Relaxed structures: Pmmn Cu3Sn(001) on P63mc AlN(10-10)

4 cells of Cu3Sn(001) on 6 of AlN(10-10), with [2-10] along [0001]; the film is strained by +4.1% and −4.9% in the plane and +0.8% along its normal. The learned potential PET-MAD placed the film on the substrate, for up to three pairs of terminations. DFT then relaxed up to 6 Å on each side of the interface, with the rest of the substrate held and the rest of the film rigid, and the same atoms of each slab alone.

The interface (84 Al, 72 Cu, 84 N and 24 Sn atoms), relaxed in r2SCAN+rVV10:
264
Lattice="0 9.9436 0 -9.3047 -4.9718 0 0 0 44.8" pbc="T T F"
N -6.205 -1.884 6.505
N -6.205 3.088 6.505
N -3.103 3.088 6.505
N -0.002 3.088 6.505
N -3.103 8.06 6.505
N -0.002 8.06 6.505
Al -6.206 -0.134 6.701
Al -3.104 -0.134 6.701
Al -6.206 4.838 6.701
Al -3.104 4.838 6.701
Al -0.003 4.838 6.701
Al -0.003 9.81 6.701
Al -7.755 -2.468 7.271
Al -4.653 -2.468 7.271
N -7.756 0.605 7.334
N -4.655 0.605 7.334
N -1.553 0.605 7.334
Al -7.755 2.504 7.271
Al -4.653 2.504 7.271
Al -1.552 2.504 7.271
N -7.756 5.576 7.334
N -4.655 5.576 7.334
N -1.553 5.576 7.334
Al -1.552 7.476 7.271
N -7.755 -1.907 9.144
N -4.654 -1.907 9.144
N -7.755 3.065 9.144
N -4.654 3.065 9.144
N -1.552 3.065 9.144
N -1.552 8.037 9.144
Al -7.755 -0.022 9.18
Al -4.654 -0.023 9.18
Al -1.552 -0.022 9.18
Al -7.755 4.949 9.18
Al -4.654 4.949 9.18
Al -1.552 4.949 9.18
Al -6.204 -2.482 10.027
N -6.205 0.586 10.03
N -3.103 0.586 10.03
N -0.002 0.586 10.03
Al -6.204 2.49 10.027
Al -3.103 2.49 10.027
Al -0.001 2.49 10.027
N -6.205 5.558 10.03
N -3.103 5.558 10.03
N -0.002 5.558 10.03
Al -3.103 7.461 10.027
Al -0.001 7.461 10.027
N -6.203 -1.906 11.825
Al -6.203 -0.008 11.825
Al -3.102 -0.008 11.825
N -6.203 3.066 11.825
N -3.102 3.066 11.825
N 0 3.066 11.825
Al -6.203 4.963 11.825
Al -3.102 4.963 11.825
Al 0 4.963 11.825
N -3.102 8.038 11.825
N 0 8.038 11.825
Al 0 9.935 11.825
Al -7.754 -2.494 12.72
N -7.754 0.58 12.72
N -4.652 0.58 12.72
N -1.551 0.58 12.72
Al -7.754 2.478 12.72
Al -4.652 2.478 12.72
Al -1.551 2.478 12.72
N -7.754 5.552 12.72
N -4.652 5.552 12.72
N -1.551 5.552 12.72
Al -4.652 7.449 12.72
Al -1.551 7.449 12.72
N -7.754 -1.906 14.511
N -4.652 -1.906 14.511
Al -7.754 -0.008 14.511
Al -4.652 -0.008 14.511
Al -1.551 -0.008 14.511
N -7.754 3.066 14.511
N -4.652 3.066 14.511
N -1.551 3.066 14.511
Al -7.754 4.963 14.511
Al -4.652 4.963 14.511
Al -1.551 4.963 14.511
N -1.551 8.038 14.511
Al -6.203 -2.494 15.406
N -6.203 0.58 15.406
N -3.102 0.58 15.406
N 0 0.58 15.406
Al -6.203 2.477 15.406
Al -3.102 2.478 15.406
Al 0 2.478 15.406
N -6.203 5.552 15.406
N -3.102 5.552 15.406
N 0 5.552 15.406
Al -3.102 7.449 15.406
Al 0 7.449 15.406
N -6.203 -1.906 17.197
Al -6.203 -0.008 17.197
Al -3.102 -0.008 17.197
N -6.203 3.066 17.197
N -3.102 3.066 17.197
N 0 3.066 17.197
Al -6.203 4.963 17.197
Al -3.102 4.963 17.197
Al 0 4.963 17.197
N -3.102 8.038 17.197
N 0 8.038 17.197
Al 0 9.935 17.197
Al -7.754 -2.494 18.092
N -7.754 0.58 18.092
N -4.652 0.58 18.092
N -1.551 0.58 18.092
Al -7.754 2.478 18.092
Al -4.652 2.478 18.092
Al -1.551 2.478 18.092
N -7.754 5.552 18.092
N -4.652 5.552 18.092
N -1.551 5.552 18.092
Al -4.652 7.449 18.092
Al -1.551 7.449 18.092
N -7.751 -1.906 19.885
N -4.648 -1.903 19.885
Al -7.745 -0.005 19.886
Al -4.658 -0.003 19.896
Al -1.558 -0.01 19.878
N -7.745 3.069 19.893
N -4.651 3.058 19.896
N -1.562 3.067 19.886
Al -7.749 4.967 19.889
Al -4.655 4.956 19.88
Al -1.551 4.964 19.874
N -1.554 8.038 19.884
N -9.302 0.588 20.742
N -0.01 0.585 20.75
Al -6.195 -2.499 20.771
N -6.207 0.58 20.806
N -3.1 0.574 20.778
Al -6.199 2.472 20.799
Al -3.101 2.466 20.802
Al -0.009 2.474 20.762
N -6.193 5.548 20.782
N -3.105 5.549 20.752
Al -3.1 7.444 20.781
Al 0.001 7.45 20.771
Al -0.01 0.012 22.546
Al -3.087 4.946 22.533
Al -0.004 4.979 22.531
N -6.189 -1.891 22.565
Al -6.212 0.01 22.634
Al -3.105 -0.005 22.579
N -6.176 3.073 22.616
N -3.109 3.053 22.618
N -0.008 3.093 22.55
Al -6.192 4.966 22.596
N -3.089 8.043 22.591
N -0.019 8.071 22.563
N -7.763 5.587 23.334
N -1.551 5.553 23.347
Al -7.764 -2.528 23.365
N -1.551 0.632 23.416
N -7.803 0.674 23.41
N -4.615 5.57 23.413
Al -1.542 7.39 23.443
N -4.634 0.538 23.459
Al -4.649 2.382 23.519
Al -1.528 2.525 23.542
Al -7.767 2.552 23.468
Al -4.635 7.453 23.483
Cu -1.615 4.817 25.228
Cu -4.281 -0.201 25.346
Cu -8.161 5.387 25.265
Sn -4.258 4.746 25.412
Sn -1.538 -0.091 25.465
Sn -8.443 0.559 25.541
Cu -8.966 -2.102 25.711
Sn -6.435 -1.711 25.767
Cu -6.481 3.315 25.766
Cu -8.847 3.13 25.894
Cu -1.781 7.263 26.019
Cu -4.296 2.252 26.214
Cu -1.954 2.65 26.248
Cu -4.146 7.234 26.332
Cu -6.19 0.794 26.61
Cu -6.247 5.771 26.695
Cu -2.999 0.437 27.52
Cu -0.322 1.224 27.476
Cu -2.774 5.199 27.56
Cu -7.466 2.528 27.906
Cu -0.447 6.328 27.862
Cu -7.516 -2.397 28.027
Cu -5.102 -1.056 27.969
Cu -5.192 3.941 27.975
Cu -0.485 8.799 28.209
Cu -2.91 2.764 28.548
Sn -0.534 3.787 28.563
Cu -7.539 0.09 28.677
Cu -5.082 6.427 28.732
Sn -2.768 7.699 28.667
Sn -5.149 1.439 28.834
Sn -7.549 5.036 28.79
Sn -1.625 0.772 30.039
Sn -8.649 2.04 30.249
Sn -3.944 4.55 30.233
Sn -6.313 -1.683 30.298
Cu -8.643 -2.926 30.438
Cu -3.943 -0.458 30.428
Cu -1.636 5.766 30.396
Cu -6.309 3.288 30.472
Cu -8.625 -0.46 31.13
Cu -6.305 0.806 31.129
Cu -3.972 2.026 31.13
Cu -1.653 3.292 31.129
Cu -8.631 4.535 31.129
Cu -6.298 5.755 31.13
Cu -3.979 7.021 31.129
Cu -1.646 8.241 31.13
Cu -7.467 -2.301 32.605
Cu -5.133 -1.081 32.605
Cu -2.814 0.184 32.605
Cu -0.481 1.404 32.605
Cu -7.459 2.647 32.605
Cu -5.141 3.913 32.605
Cu -2.807 5.133 32.605
Cu -0.488 6.399 32.605
Cu -7.466 0.172 33.325
Cu -2.813 2.658 33.325
Cu -5.139 6.387 33.325
Cu -0.487 8.873 33.325
Sn -5.139 1.416 33.524
Sn -0.487 3.902 33.524
Sn -7.465 5.145 33.524
Sn -2.813 7.631 33.524
Sn -6.301 -1.692 34.986
Sn -1.648 0.794 34.986
Sn -8.627 2.037 34.986
Sn -3.975 4.523 34.986
Cu -8.629 -2.934 35.23
Cu -3.977 -0.448 35.23
Cu -6.303 3.281 35.23
Cu -1.65 5.767 35.23
Cu -8.641 -0.48 35.891
Cu -6.287 0.827 35.888
Cu -3.988 2.006 35.891
Cu -1.635 3.312 35.888
Cu -8.613 4.555 35.888
Cu -6.314 5.735 35.891
Cu -3.961 7.041 35.888
Cu -1.662 8.221 35.891
Cu -7.448 -2.306 37.389
Cu -5.152 -1.077 37.389
Cu -2.796 0.18 37.389
Cu -0.5 1.409 37.389
Cu -7.478 2.652 37.389
Cu -5.122 3.908 37.389
Cu -2.826 5.138 37.389
Cu -0.469 6.394 37.389
Cu -7.462 0.173 37.973
Cu -2.81 2.658 37.973
Cu -5.136 6.387 37.973
Cu -0.484 8.873 37.973
Sn -5.141 1.418 38.358
Sn -0.488 3.904 38.358
Sn -7.467 5.147 38.358
Sn -2.815 7.633 38.358

The strained slab of Pmmn Cu3Sn(001) alone (72 Cu and 24 Sn atoms), relaxed in r2SCAN+rVV10:
96
Lattice="0 9.9436 0 -9.3047 -4.9718 0 0 0 26.88" pbc="T T F"
Sn -6.302 -1.707 6.93
Sn -1.65 0.779 6.93
Sn -8.628 2.022 6.93
Sn -3.976 4.508 6.93
Cu -8.628 -2.95 7.338
Cu -3.976 -0.464 7.338
Cu -6.302 3.264 7.338
Cu -1.649 5.75 7.338
Cu -8.632 -0.471 7.921
Cu -6.298 0.786 7.921
Cu -3.98 2.015 7.921
Cu -1.645 3.272 7.921
Cu -8.624 4.515 7.921
Cu -6.306 5.744 7.921
Cu -3.971 7.001 7.921
Cu -1.654 8.229 7.921
Cu -7.44 -2.304 9.404
Cu -5.163 -1.111 9.403
Cu -2.788 0.182 9.404
Cu -0.511 1.375 9.403
Cu -7.489 2.618 9.403
Cu -5.114 3.911 9.404
Cu -2.837 5.103 9.403
Cu -0.462 6.397 9.404
Cu -7.465 0.157 10.099
Cu -2.813 2.643 10.099
Cu -5.139 6.372 10.099
Cu -0.486 8.858 10.099
Sn -5.138 1.4 10.308
Sn -0.486 3.886 10.308
Sn -7.465 5.129 10.308
Sn -2.812 7.615 10.308
Sn -6.302 -1.707 11.791
Sn -1.65 0.778 11.791
Sn -8.628 2.021 11.791
Sn -3.976 4.507 11.791
Cu -8.628 -2.95 11.942
Cu -3.976 -0.465 11.942
Cu -6.302 3.264 11.942
Cu -1.65 5.75 11.942
Cu -8.626 -0.476 12.688
Cu -6.306 0.79 12.687
Cu -3.974 2.01 12.688
Cu -1.654 3.276 12.687
Cu -8.633 4.519 12.687
Cu -6.3 5.739 12.688
Cu -3.98 7.005 12.687
Cu -1.647 8.224 12.688
Cu -7.468 -2.318 14.163
Cu -5.134 -1.098 14.163
Cu -2.816 0.168 14.163
Cu -0.482 1.388 14.163
Cu -7.46 2.631 14.163
Cu -5.142 3.897 14.163
Cu -2.808 5.117 14.163
Cu -0.489 6.383 14.163
Cu -7.467 0.156 14.884
Cu -2.815 2.642 14.884
Cu -5.141 6.371 14.884
Cu -0.488 8.857 14.884
Sn -5.14 1.4 15.082
Sn -0.488 3.886 15.082
Sn -7.467 5.129 15.082
Sn -2.814 7.615 15.082
Sn -6.302 -1.708 16.544
Sn -1.65 0.778 16.544
Sn -8.628 2.021 16.544
Sn -3.976 4.507 16.544
Cu -8.63 -2.95 16.788
Cu -3.978 -0.464 16.788
Cu -6.304 3.265 16.788
Cu -1.652 5.75 16.788
Cu -8.642 -0.496 17.449
Cu -6.288 0.81 17.446
Cu -3.99 1.99 17.449
Cu -1.636 3.296 17.446
Cu -8.614 4.539 17.446
Cu -6.316 5.719 17.449
Cu -3.962 7.025 17.446
Cu -1.663 8.204 17.449
Cu -7.449 -2.323 18.947
Cu -5.154 -1.093 18.947
Cu -2.797 0.163 18.947
Cu -0.501 1.393 18.947
Cu -7.48 2.636 18.947
Cu -5.123 3.892 18.947
Cu -2.827 5.122 18.947
Cu -0.471 6.378 18.947
Cu -7.464 0.156 19.532
Cu -2.811 2.642 19.532
Cu -5.137 6.371 19.532
Cu -0.485 8.857 19.532
Sn -5.142 1.402 19.916
Sn -0.49 3.888 19.916
Sn -7.468 5.131 19.916
Sn -2.816 7.617 19.916
